Relaxed surfaces of Pd3In (I4/mmm)

Miller indices refer to the conventional cell with roughly a = 4.1 Å, c = 15.4 Å. A slab's termination, or an adsorbate's site, needn't be the most stable one. Unless it was free, the lattice is the bulk crystal's, which may come from another functional.

A (114) slab (8 In and 24 Pd atoms), relaxed in r2SCAN:
32
Lattice="5.7707 0 0 2.8854 9.601 0 0 0 21.2785" pbc="T T F"
In 5.771 1.072 7.156
In 2.885 5.862 7.172
Pd 5.771 5.894 7.23
Pd 4.328 8.27 7.199
Pd 7.214 8.27 7.199
Pd 2.885 1.077 7.257
Pd 1.434 3.477 7.252
Pd 4.337 3.477 7.252
Pd 1.427 1.776 9.514
Pd 4.343 1.776 9.514
Pd 2.885 4.184 9.501
In 5.771 4.185 9.514
Pd 4.334 6.571 9.486
Pd 7.207 6.571 9.486
Pd 2.885 8.971 9.461
In 5.771 8.974 9.475
Pd 1.427 0.084 11.764
Pd 4.343 0.084 11.764
In 2.885 2.486 11.804
Pd 5.771 2.49 11.818
Pd 4.322 4.89 11.792
Pd 7.22 4.89 11.792
In 2.885 7.276 11.764
Pd 5.771 7.277 11.777
Pd 2.885 0.783 14.021
Pd 2.885 5.567 14.048
Pd 4.319 7.983 14.027
Pd 7.222 7.983 14.027
In 5.771 0.788 14.122
Pd 1.442 3.19 14.08
Pd 4.329 3.19 14.08
In 5.771 5.598 14.106

A (114) slab with H added as an adsorbate (1 H, 16 In and 48 Pd atoms), relaxed in r2SCAN with the first 32 atoms held:
65
Lattice="2.8854 9.601 0 -11.5414 0 0 0 0 21.2785" pbc="T T F"
In -5.771 1.072 5.906
In 0 1.072 5.906
In -8.656 5.862 5.922
In -2.885 5.862 5.922
Pd -7.214 8.27 5.949
Pd -4.328 8.27 5.949
Pd -1.443 8.27 5.949
Pd 1.443 8.27 5.949
Pd -8.656 1.077 6.007
Pd -2.885 1.077 6.007
Pd -10.107 3.477 6.002
Pd -7.205 3.477 6.002
Pd -4.337 3.477 6.002
Pd -1.434 3.477 6.002
Pd -5.771 5.894 5.98
Pd 0 5.894 5.98
Pd -7.207 6.571 8.236
Pd -4.334 6.571 8.236
Pd -1.436 6.571 8.236
Pd 1.436 6.571 8.236
Pd -8.656 8.971 8.211
In -5.771 8.974 8.225
Pd -2.885 8.971 8.211
In 0 8.974 8.225
Pd -10.114 1.776 8.264
Pd -7.198 1.776 8.264
Pd -4.343 1.776 8.264
Pd -1.427 1.776 8.264
Pd -8.656 4.184 8.251
In -5.771 4.185 8.264
Pd -2.885 4.184 8.251
In 0 4.185 8.264
Pd -10.108 0.071 10.515
Pd -7.195 0.069 10.519
Pd -4.343 0.07 10.522
Pd -1.427 0.069 10.515
Pd -7.214 4.881 10.542
Pd -4.316 4.876 10.542
Pd -1.45 4.876 10.544
Pd 1.448 4.881 10.542
In -8.653 7.264 10.512
Pd -5.763 7.268 10.528
In -2.883 7.267 10.524
Pd -0.004 7.267 10.528
In -8.654 2.477 10.556
Pd -5.77 2.479 10.57
In -2.882 2.47 10.551
Pd 0.003 2.479 10.57
Pd -8.652 0.765 12.771
Pd -2.875 0.759 12.773
Pd -10.097 3.173 12.832
Pd -7.205 3.172 12.834
Pd -4.323 3.157 12.823
Pd -1.434 3.163 12.825
Pd -8.65 5.549 12.8
Pd -7.213 7.966 12.77
Pd -4.315 7.957 12.831
Pd -1.45 7.96 12.832
Pd 1.452 7.964 12.77
In -5.773 0.764 12.878
In 0.009 0.762 12.876
Pd -2.88 5.529 12.851
In -5.772 5.576 12.858
In 0.01 5.58 12.859
H -2.881 7.155 13.642

A (114) slab with H added as an adsorbate (1 H, 16 In and 48 Pd atoms), relaxed in r2SCAN with the first 32 atoms held:
65
Lattice="2.8854 9.601 0 -11.5414 0 0 0 0 21.2785" pbc="T T F"
In -5.771 1.072 5.906
In 0 1.072 5.906
In -8.656 5.862 5.922
In -2.885 5.862 5.922
Pd -7.214 8.27 5.949
Pd -4.328 8.27 5.949
Pd -1.443 8.27 5.949
Pd 1.443 8.27 5.949
Pd -8.656 1.077 6.007
Pd -2.885 1.077 6.007
Pd -10.107 3.477 6.002
Pd -7.205 3.477 6.002
Pd -4.337 3.477 6.002
Pd -1.434 3.477 6.002
Pd -5.771 5.894 5.98
Pd 0 5.894 5.98
Pd -7.207 6.571 8.236
Pd -4.334 6.571 8.236
Pd -1.436 6.571 8.236
Pd 1.436 6.571 8.236
Pd -8.656 8.971 8.211
In -5.771 8.974 8.225
Pd -2.885 8.971 8.211
In 0 8.974 8.225
Pd -10.114 1.776 8.264
Pd -7.198 1.776 8.264
Pd -4.343 1.776 8.264
Pd -1.427 1.776 8.264
Pd -8.656 4.184 8.251
In -5.771 4.185 8.264
Pd -2.885 4.184 8.251
In 0 4.185 8.264
Pd -10.109 0.083 10.517
Pd -7.197 0.079 10.516
Pd -4.343 0.08 10.514
Pd -1.424 0.081 10.513
Pd -4.325 4.878 10.541
Pd -1.442 4.879 10.541
In -8.653 7.278 10.508
Pd -5.766 7.269 10.526
In -2.884 7.268 10.516
Pd -0.001 7.27 10.526
In -8.652 2.481 10.562
Pd -5.772 2.484 10.574
In -2.884 2.479 10.552
Pd 0.006 2.487 10.574
Pd -7.222 4.89 10.553
Pd 1.457 4.892 10.552
Pd -8.646 0.79 12.779
Pd -2.882 0.783 12.772
Pd -4.323 3.183 12.826
Pd -1.438 3.185 12.826
Pd -2.881 5.561 12.794
Pd -7.209 7.99 12.766
Pd -4.317 7.982 12.777
Pd -1.448 7.984 12.777
Pd 1.451 7.986 12.766
In -5.767 0.779 12.875
In 0.004 0.784 12.872
Pd -10.112 3.199 12.866
Pd -7.185 3.2 12.87
Pd -8.648 5.6 12.86
In -5.75 5.602 12.863
In -0.012 5.602 12.861
H -8.65 3.924 13.612

A (114) slab with O added as an adsorbate (16 In, 1 O and 48 Pd atoms), relaxed in r2SCAN with the first 32 atoms held:
65
Lattice="2.8854 9.601 0 -11.5414 0 0 0 0 21.2785" pbc="T T F"
In -5.771 1.072 5.906
In 0 1.072 5.906
In -8.656 5.862 5.922
In -2.885 5.862 5.922
Pd -7.214 8.27 5.949
Pd -4.328 8.27 5.949
Pd -1.443 8.27 5.949
Pd 1.443 8.27 5.949
Pd -8.656 1.077 6.007
Pd -2.885 1.077 6.007
Pd -10.107 3.477 6.002
Pd -7.205 3.477 6.002
Pd -4.337 3.477 6.002
Pd -1.434 3.477 6.002
Pd -5.771 5.894 5.98
Pd 0 5.894 5.98
Pd -7.207 6.571 8.236
Pd -4.334 6.571 8.236
Pd -1.436 6.571 8.236
Pd 1.436 6.571 8.236
Pd -8.656 8.971 8.211
In -5.771 8.974 8.225
Pd -2.885 8.971 8.211
In 0 8.974 8.225
Pd -10.114 1.776 8.264
Pd -7.198 1.776 8.264
Pd -4.343 1.776 8.264
Pd -1.427 1.776 8.264
Pd -8.656 4.184 8.251
In -5.771 4.185 8.264
Pd -2.885 4.184 8.251
In 0 4.185 8.264
Pd -10.111 0.073 10.531
Pd -7.199 0.071 10.506
Pd -4.335 0.069 10.513
Pd -1.416 0.076 10.507
In -8.644 2.481 10.546
In -2.869 2.47 10.544
Pd -4.308 4.871 10.544
Pd -1.427 4.876 10.531
In -8.637 7.274 10.523
In -2.881 7.261 10.512
Pd 0.009 7.262 10.522
Pd -5.761 2.475 10.568
Pd 0.018 2.486 10.561
Pd -10.065 4.894 10.555
Pd -7.203 4.885 10.57
Pd -5.774 7.258 10.552
Pd -8.645 0.783 12.766
Pd -2.872 0.759 12.769
Pd -4.287 3.137 12.828
Pd -10.096 3.164 12.817
Pd -7.198 3.162 12.81
Pd -1.427 3.166 12.823
Pd -2.837 5.549 12.8
Pd -4.293 7.993 12.761
Pd -1.438 7.973 12.773
Pd 1.439 7.971 12.769
Pd -7.233 8.05 12.816
In -5.76 0.776 12.879
In -0.011 0.782 12.88
Pd -8.725 5.52 12.858
In -5.619 5.515 12.917
In -0.009 5.578 12.862
O -7.244 6.333 13.984

A (114) slab with O added as an adsorbate (16 In, 1 O and 48 Pd atoms), relaxed in r2SCAN with the first 32 atoms held:
65
Lattice="2.8854 9.601 0 -11.5414 0 0 0 0 21.2785" pbc="T T F"
In -5.771 1.072 5.906
In 0 1.072 5.906
In -8.656 5.862 5.922
In -2.885 5.862 5.922
Pd -7.214 8.27 5.949
Pd -4.328 8.27 5.949
Pd -1.443 8.27 5.949
Pd 1.443 8.27 5.949
Pd -8.656 1.077 6.007
Pd -2.885 1.077 6.007
Pd -10.107 3.477 6.002
Pd -7.205 3.477 6.002
Pd -4.337 3.477 6.002
Pd -1.434 3.477 6.002
Pd -5.771 5.894 5.98
Pd 0 5.894 5.98
Pd -7.207 6.571 8.236
Pd -4.334 6.571 8.236
Pd -1.436 6.571 8.236
Pd 1.436 6.571 8.236
Pd -8.656 8.971 8.211
In -5.771 8.974 8.225
Pd -2.885 8.971 8.211
In 0 8.974 8.225
Pd -10.114 1.776 8.264
Pd -7.198 1.776 8.264
Pd -4.343 1.776 8.264
Pd -1.427 1.776 8.264
Pd -8.656 4.184 8.251
In -5.771 4.185 8.264
Pd -2.885 4.184 8.251
In 0 4.185 8.264
Pd -10.106 0.084 10.514
Pd -7.198 0.075 10.509
Pd -4.361 0.063 10.526
Pd -1.409 0.071 10.532
In -8.644 2.476 10.544
In -2.895 2.47 10.544
Pd -7.216 4.885 10.536
Pd -4.325 4.884 10.535
Pd -1.445 4.875 10.546
Pd 1.449 4.877 10.547
In -8.665 7.266 10.509
Pd -5.769 7.267 10.509
In -2.872 7.259 10.507
Pd -5.768 2.484 10.565
Pd 0 2.487 10.567
Pd 0.001 7.273 10.564
Pd -7.205 8.001 12.748
Pd -4.324 7.991 12.747
Pd -8.632 0.781 12.777
Pd -2.904 0.791 12.771
Pd -1.465 3.14 12.825
Pd -10.059 3.151 12.828
Pd -7.212 3.209 12.826
Pd -4.331 3.197 12.823
Pd -8.636 5.588 12.787
Pd -2.901 5.574 12.786
In -5.795 0.829 12.885
In 0.031 0.812 12.888
In -0.001 5.426 12.894
In -5.768 5.609 12.856
Pd -1.547 8.044 12.868
Pd 1.539 8.051 12.867
O -0.001 7.246 13.949
